Relaxed structures from a DFT study of SiH4 adsorbed on Mo(110) precovered with 10.7 F per nm²

They can include metastable forms and reference structures, such as a clean host or a free molecule. Learned potentials proposed many of the starting structures, and made any amorphous part.

A slab (F12H4Mo64Si), relaxed in rev-vdW-DF2 with the first 32 atoms held:
81
Lattice="10.9074 0 0 -3.6358 10.2836 0 0 0 25" pbc="T T F"
Mo 0 0 6
Mo 2.727 0 6
Mo 5.454 0 6
Mo 8.181 0 6
Mo -0.909 2.571 6
Mo 1.818 2.571 6
Mo 4.545 2.571 6
Mo 7.272 2.571 6
Mo -1.818 5.142 6
Mo 0.909 5.142 6
Mo 3.636 5.142 6
Mo 6.363 5.142 6
Mo -2.727 7.713 6
Mo 0 7.713 6
Mo 2.727 7.713 6
Mo 5.454 7.713 6
Mo 0.909 1.285 8.226
Mo 3.636 1.285 8.226
Mo 6.363 1.285 8.226
Mo 9.089 1.285 8.226
Mo 0 3.856 8.226
Mo 2.727 3.856 8.226
Mo 5.454 3.856 8.226
Mo 8.181 3.856 8.226
Mo -0.909 6.427 8.226
Mo 1.818 6.427 8.226
Mo 4.545 6.427 8.226
Mo 7.272 6.427 8.226
Mo -1.818 8.998 8.226
Mo 0.909 8.998 8.226
Mo 3.636 8.998 8.226
Mo 6.363 8.998 8.226
Mo -1.802 5.119 10.416
Mo 0.932 5.137 10.427
Mo 6.37 5.132 10.399
Mo -2.703 7.699 10.413
Mo 0.019 7.723 10.448
Mo 7.264 10.275 10.436
Mo 2.732 0.009 10.479
Mo 5.445 0.01 10.511
Mo -0.886 2.543 10.512
Mo 1.818 2.577 10.5
Mo 4.556 2.584 10.486
Mo 7.298 2.554 10.489
Mo 3.647 5.149 10.469
Mo 2.732 7.711 10.501
Mo 5.455 7.699 10.478
Mo 4.54 10.279 10.467
Mo 8.148 3.827 12.609
Mo 5.495 3.92 12.628
Mo -0.824 6.283 12.596
Mo 7.363 6.35 12.605
Mo 1.835 6.513 12.632
Mo 6.418 8.882 12.56
Mo -1.879 8.964 12.569
Mo 0.927 1.071 12.747
Mo 6.455 1.222 12.657
Mo 9.18 1.153 12.745
Mo 3.611 1.32 12.679
Mo 0.049 3.904 12.673
Mo 2.703 3.868 12.655
Mo 4.729 6.311 12.669
Mo 0.842 8.887 12.693
Mo 3.652 9.043 12.677
F 4.961 0.511 14.076
F 4.075 3.118 14.076
F 6.718 3.102 14.129
F 9.469 3.089 14.069
F 3.135 5.686 14.095
F 4.925 8.126 14.088
F 7.691 0.498 14.223
F 2.169 8.127 14.156
F -0.59 8.902 14.238
F 10.501 0.814 14.347
F 2.289 1.159 14.303
F 1.317 3.657 14.274
H -0.592 6.06 14.421
H 6.946 6.525 14.373
Si 8.646 6.264 14.813
H 8.518 5.045 15.667
H -2.161 7.445 15.719

A slab (F12H4Mo64Si), relaxed in rev-vdW-DF2 with the first 32 atoms held:
81
Lattice="10.9074 0 0 -3.6358 10.2836 0 0 0 25" pbc="T T F"
Mo 0 0 6
Mo 2.727 0 6
Mo 5.454 0 6
Mo 8.181 0 6
Mo -0.909 2.571 6
Mo 1.818 2.571 6
Mo 4.545 2.571 6
Mo 7.272 2.571 6
Mo -1.818 5.142 6
Mo 0.909 5.142 6
Mo 3.636 5.142 6
Mo 6.363 5.142 6
Mo -2.727 7.713 6
Mo 0 7.713 6
Mo 2.727 7.713 6
Mo 5.454 7.713 6
Mo 0.909 1.285 8.226
Mo 3.636 1.285 8.226
Mo 6.363 1.285 8.226
Mo 9.089 1.285 8.226
Mo 0 3.856 8.226
Mo 2.727 3.856 8.226
Mo 5.454 3.856 8.226
Mo 8.181 3.856 8.226
Mo -0.909 6.427 8.226
Mo 1.818 6.427 8.226
Mo 4.545 6.427 8.226
Mo 7.272 6.427 8.226
Mo -1.818 8.998 8.226
Mo 0.909 8.998 8.226
Mo 3.636 8.998 8.226
Mo 6.363 8.998 8.226
Mo 2.745 0.016 10.448
Mo 0.925 5.127 10.429
Mo 6.325 5.13 10.424
Mo 9.072 5.117 10.4
Mo 0.026 7.702 10.421
Mo 8.179 7.691 10.413
Mo -3.619 10.281 10.449
Mo 5.464 0.006 10.499
Mo 8.195 0.015 10.461
Mo -0.884 2.549 10.487
Mo 1.828 2.556 10.511
Mo 4.543 2.573 10.509
Mo 7.274 2.575 10.492
Mo 3.622 5.156 10.515
Mo 2.729 7.708 10.508
Mo 5.445 7.723 10.451
Mo -0.807 6.284 12.538
Mo -0.068 3.798 12.597
Mo 8.136 3.901 12.614
Mo 7.323 6.458 12.56
Mo -1.738 8.89 12.553
Mo 3.718 9.018 12.632
Mo 6.463 9.077 12.58
Mo 3.591 1.136 12.698
Mo 9.133 1.243 12.708
Mo 6.449 1.25 12.658
Mo 2.714 3.939 12.66
Mo 5.515 3.988 12.709
Mo 4.631 6.467 12.698
Mo 0.859 8.925 12.692
Mo 0.967 1.122 12.773
Mo 1.77 6.411 12.752
H 6.223 7.459 13.674
F 3.993 2.909 13.983
F 4.948 0.333 14.103
F 1.123 2.977 14.062
F 6.679 2.955 14.129
F 9.369 3.044 14.117
F 7.622 0.381 14.173
F 10.347 0.409 14.235
F 2.358 5.228 14.325
F 5.096 5.22 14.337
F 3.963 7.738 14.26
F 1.359 7.796 14.336
F 2.329 0.886 14.355
H -0.723 6.321 14.412
H -1.589 8.709 14.428
Si -2.164 7.169 14.487
H -2.407 7.109 15.956

A slab (F12H4Mo64Si), relaxed in rev-vdW-DF2 with the first 32 atoms held:
81
Lattice="10.9074 0 0 -3.6358 10.2836 0 0 0 25" pbc="T T F"
Mo 0 0 6
Mo 2.727 0 6
Mo 5.454 0 6
Mo 8.181 0 6
Mo -0.909 2.571 6
Mo 1.818 2.571 6
Mo 4.545 2.571 6
Mo 7.272 2.571 6
Mo -1.818 5.142 6
Mo 0.909 5.142 6
Mo 3.636 5.142 6
Mo 6.363 5.142 6
Mo -2.727 7.713 6
Mo 0 7.713 6
Mo 2.727 7.713 6
Mo 5.454 7.713 6
Mo 0.909 1.285 8.226
Mo 3.636 1.285 8.226
Mo 6.363 1.285 8.226
Mo 9.089 1.285 8.226
Mo 0 3.856 8.226
Mo 2.727 3.856 8.226
Mo 5.454 3.856 8.226
Mo 8.181 3.856 8.226
Mo -0.909 6.427 8.226
Mo 1.818 6.427 8.226
Mo 4.545 6.427 8.226
Mo 7.272 6.427 8.226
Mo -1.818 8.998 8.226
Mo 0.909 8.998 8.226
Mo 3.636 8.998 8.226
Mo 6.363 8.998 8.226
Mo 1.806 2.559 10.437
Mo 7.266 2.577 10.435
Mo -1.81 5.126 10.439
Mo 0.918 5.129 10.42
Mo 6.333 5.148 10.415
Mo -2.712 7.714 10.414
Mo 0.01 7.703 10.411
Mo 5.441 7.707 10.438
Mo -0.924 10.264 10.431
Mo 4.532 10.278 10.445
Mo -0.874 2.544 10.5
Mo 4.561 2.561 10.549
Mo 2.749 7.697 10.538
Mo -3.625 10.274 10.481
Mo 1.843 10.274 10.534
Mo 3.649 5.13 10.551
Mo 8.12 3.933 12.51
Mo 6.39 9.034 12.539
Mo 3.563 1.299 12.61
Mo 9.023 1.332 12.593
Mo 2.655 3.883 12.624
Mo -0.859 6.387 12.589
Mo 7.316 6.516 12.576
Mo 0.845 8.973 12.634
Mo 0.07 3.792 12.684
Mo 1.762 6.419 12.663
Mo -1.7 8.934 12.66
Mo 1.057 1.183 12.773
Mo 6.552 1.283 12.792
Mo 5.67 3.901 12.787
Mo 4.747 6.455 12.785
Mo 3.785 8.981 12.788
H 0.091 5.415 13.831
F 9.258 3.033 14.036
F 4.614 0.26 14.073
F 10.148 0.311 14.058
F 3.66 2.797 14.088
F 1.884 7.985 14.136
F 2.558 5.293 14.208
F 0.855 2.621 14.29
F -1.9 10.175 14.337
F 6.225 2.587 14.358
F 5.121 5.112 14.356
F 4.438 7.737 14.373
F 3.515 10.281 14.371
H 7.146 6.696 14.46
Si -2.174 6.779 14.788
H -2.169 8.046 15.583
H -1.99 5.659 15.764

A slab (F12H4Mo64Si), relaxed in rev-vdW-DF2 with the first 32 atoms held:
81
Lattice="10.9074 0 0 -3.6358 10.2836 0 0 0 25" pbc="T T F"
Mo 0 0 6
Mo 2.727 0 6
Mo 5.454 0 6
Mo 8.181 0 6
Mo -0.909 2.571 6
Mo 1.818 2.571 6
Mo 4.545 2.571 6
Mo 7.272 2.571 6
Mo -1.818 5.142 6
Mo 0.909 5.142 6
Mo 3.636 5.142 6
Mo 6.363 5.142 6
Mo -2.727 7.713 6
Mo 0 7.713 6
Mo 2.727 7.713 6
Mo 5.454 7.713 6
Mo 0.909 1.285 8.226
Mo 3.636 1.285 8.226
Mo 6.363 1.285 8.226
Mo 9.089 1.285 8.226
Mo 0 3.856 8.226
Mo 2.727 3.856 8.226
Mo 5.454 3.856 8.226
Mo 8.181 3.856 8.226
Mo -0.909 6.427 8.226
Mo 1.818 6.427 8.226
Mo 4.545 6.427 8.226
Mo 7.272 6.427 8.226
Mo -1.818 8.998 8.226
Mo 0.909 8.998 8.226
Mo 3.636 8.998 8.226
Mo 6.363 8.998 8.226
Mo -1.808 5.148 10.425
Mo 6.359 5.127 10.391
Mo 0.912 5.152 10.413
Mo 8.174 7.71 10.448
Mo 0.023 0.009 10.49
Mo 2.712 0.01 10.493
Mo 5.459 0.01 10.455
Mo 8.19 0.002 10.451
Mo 4.586 2.546 10.499
Mo -0.896 2.56 10.48
Mo 1.857 2.57 10.453
Mo 7.297 2.554 10.522
Mo 3.65 5.143 10.453
Mo 0.02 7.736 10.457
Mo 2.727 7.71 10.513
Mo 5.457 7.7 10.469
Mo 2.649 3.901 12.541
Mo 0.088 3.799 12.601
Mo 5.456 3.903 12.629
Mo 8.132 3.915 12.622
Mo 7.289 6.298 12.594
Mo -0.915 6.361 12.59
Mo 0.808 8.983 12.606
Mo 3.598 8.995 12.597
Mo 6.322 8.971 12.62
Mo 3.738 1.239 12.724
Mo 0.991 1.354 12.724
Mo 1.799 6.32 12.706
Mo 4.662 6.269 12.681
Mo -1.869 8.858 12.677
Mo 6.472 1.132 12.763
Mo 9.198 1.153 12.778
H 0.275 5.543 13.789
F 3.963 3.218 14.044
F 9.472 3.155 14.032
F 2.14 8.194 14.034
F 6.72 3.147 14.108
F 4.867 8.164 14.068
F 3.272 5.899 14.231
F 7.657 8.909 14.242
F 7.861 0.848 14.347
F 5.095 0.892 14.306
F -0.28 1.048 14.321
F 2.336 1.106 14.271
F -0.461 8.902 14.264
H 7.072 6.349 14.501
Si 8.664 6.168 14.834
H 8.657 4.89 15.607
H -2.023 7.283 15.8

A slab (F12H4Mo64Si), relaxed in rev-vdW-DF2 with the first 32 atoms held:
81
Lattice="10.9074 0 0 -3.6358 10.2836 0 0 0 25" pbc="T T F"
Mo 0 0 6
Mo 2.727 0 6
Mo 5.454 0 6
Mo 8.181 0 6
Mo -0.909 2.571 6
Mo 1.818 2.571 6
Mo 4.545 2.571 6
Mo 7.272 2.571 6
Mo -1.818 5.142 6
Mo 0.909 5.142 6
Mo 3.636 5.142 6
Mo 6.363 5.142 6
Mo -2.727 7.713 6
Mo 0 7.713 6
Mo 2.727 7.713 6
Mo 5.454 7.713 6
Mo 0.909 1.285 8.226
Mo 3.636 1.285 8.226
Mo 6.363 1.285 8.226
Mo 9.089 1.285 8.226
Mo 0 3.856 8.226
Mo 2.727 3.856 8.226
Mo 5.454 3.856 8.226
Mo 8.181 3.856 8.226
Mo -0.909 6.427 8.226
Mo 1.818 6.427 8.226
Mo 4.545 6.427 8.226
Mo 7.272 6.427 8.226
Mo -1.818 8.998 8.226
Mo 0.909 8.998 8.226
Mo 3.636 8.998 8.226
Mo 6.363 8.998 8.226
Mo 9.99 2.586 10.429
Mo 3.665 5.142 10.43
Mo 8.16 7.714 10.425
Mo 1.848 10.279 10.43
Mo 1.813 2.591 10.491
Mo 4.545 2.585 10.495
Mo 7.263 2.573 10.48
Mo -1.786 5.117 10.455
Mo 0.935 5.118 10.484
Mo 6.376 5.125 10.472
Mo 0.002 7.731 10.478
Mo 2.721 7.72 10.484
Mo 5.445 7.717 10.476
Mo -3.604 10.26 10.468
Mo -0.903 10.278 10.468
Mo 4.54 10.26 10.464
Mo 9.194 1.22 12.537
Mo -1.012 6.475 12.53
Mo 3.74 1.176 12.575
Mo 0.86 1.333 12.557
Mo 1.991 6.317 12.626
Mo 7.365 6.309 12.557
Mo 4.564 6.441 12.607
Mo 0.814 9.029 12.648
Mo 6.303 1.261 12.691
Mo 5.424 3.811 12.708
Mo 8.258 3.824 12.695
Mo 6.374 8.984 12.688
Mo 3.69 9.113 12.71
Mo -0.004 3.738 12.774
Mo 2.734 3.976 12.768
Mo -1.817 8.829 12.777
F 0.338 5.917 14.024
F 2.109 8.035 14.006
F 2.266 1.032 14.099
F 6.76 2.986 14.13
F 5.896 5.656 14.078
F 4.879 8.097 14.14
F 6.827 0.097 14.345
F 1.417 3.572 14.327
F 4.076 3.625 14.319
F -0.42 8.852 14.347
F 7.69 8.916 14.333
H 8.772 1.522 14.357
F 9.527 3.86 14.371
Si 9.554 1.089 15.629
H 0.08 1.467 15.577
H 5.706 9.927 15.871
H 8.8 1.929 16.598

A slab (F12Mo64), relaxed in rev-vdW-DF2 with the first 32 atoms held:
76
Lattice="10.9074 0 0 -3.6358 10.2836 0 0 0 25" pbc="T T F"
Mo 0 0 6
Mo 2.727 0 6
Mo 5.454 0 6
Mo 8.181 0 6
Mo -0.909 2.571 6
Mo 1.818 2.571 6
Mo 4.545 2.571 6
Mo 7.272 2.571 6
Mo -1.818 5.142 6
Mo 0.909 5.142 6
Mo 3.636 5.142 6
Mo 6.363 5.142 6
Mo -2.727 7.713 6
Mo 0 7.713 6
Mo 2.727 7.713 6
Mo 5.454 7.713 6
Mo 0.909 1.285 8.226
Mo 3.636 1.285 8.226
Mo 6.363 1.285 8.226
Mo 9.089 1.285 8.226
Mo 0 3.856 8.226
Mo 2.727 3.856 8.226
Mo 5.454 3.856 8.226
Mo 8.181 3.856 8.226
Mo -0.909 6.427 8.226
Mo 1.818 6.427 8.226
Mo 4.545 6.427 8.226
Mo 7.272 6.427 8.226
Mo -1.818 8.998 8.226
Mo 0.909 8.998 8.226
Mo 3.636 8.998 8.226
Mo 6.363 8.998 8.226
Mo 5.44 0.008 10.416
Mo 8.171 0.01 10.424
Mo 10.891 0.014 10.412
Mo -1.778 5.13 10.426
Mo 0.929 5.135 10.416
Mo 6.39 5.14 10.422
Mo -2.714 7.721 10.426
Mo 5.454 7.722 10.444
Mo -0.92 10.281 10.425
Mo 4.555 2.556 10.548
Mo 3.662 5.155 10.458
Mo 0.026 7.702 10.46
Mo 2.74 7.701 10.494
Mo 1.819 2.569 10.57
Mo 7.279 2.567 10.566
Mo 9.995 2.571 10.579
Mo 7.347 6.394 12.508
Mo 2.661 3.916 12.634
Mo -0.769 6.379 12.568
Mo 1.952 6.388 12.635
Mo 6.355 8.905 12.571
Mo -1.978 8.998 12.557
Mo 0.816 9.029 12.583
Mo 3.531 9.046 12.602
Mo 0.921 1.091 12.717
Mo 9.098 1.124 12.693
Mo 5.466 3.99 12.694
Mo 4.769 6.35 12.709
Mo 3.673 1.091 12.766
Mo 6.393 1.094 12.761
Mo -0.018 4.033 12.755
Mo 8.191 4.033 12.774
F -0.711 8.113 14.024
F 4.042 3.39 14.105
F 2.06 8.19 14.054
F 4.861 8.31 14.072
F 3.342 6.005 14.22
F 2.315 1.174 14.318
F 7.818 1.284 14.305
F -0.418 1.387 14.25
F 6.766 3.639 14.266
F 1.343 3.705 14.27
F 9.507 3.818 14.342
F 5.092 1.087 14.356
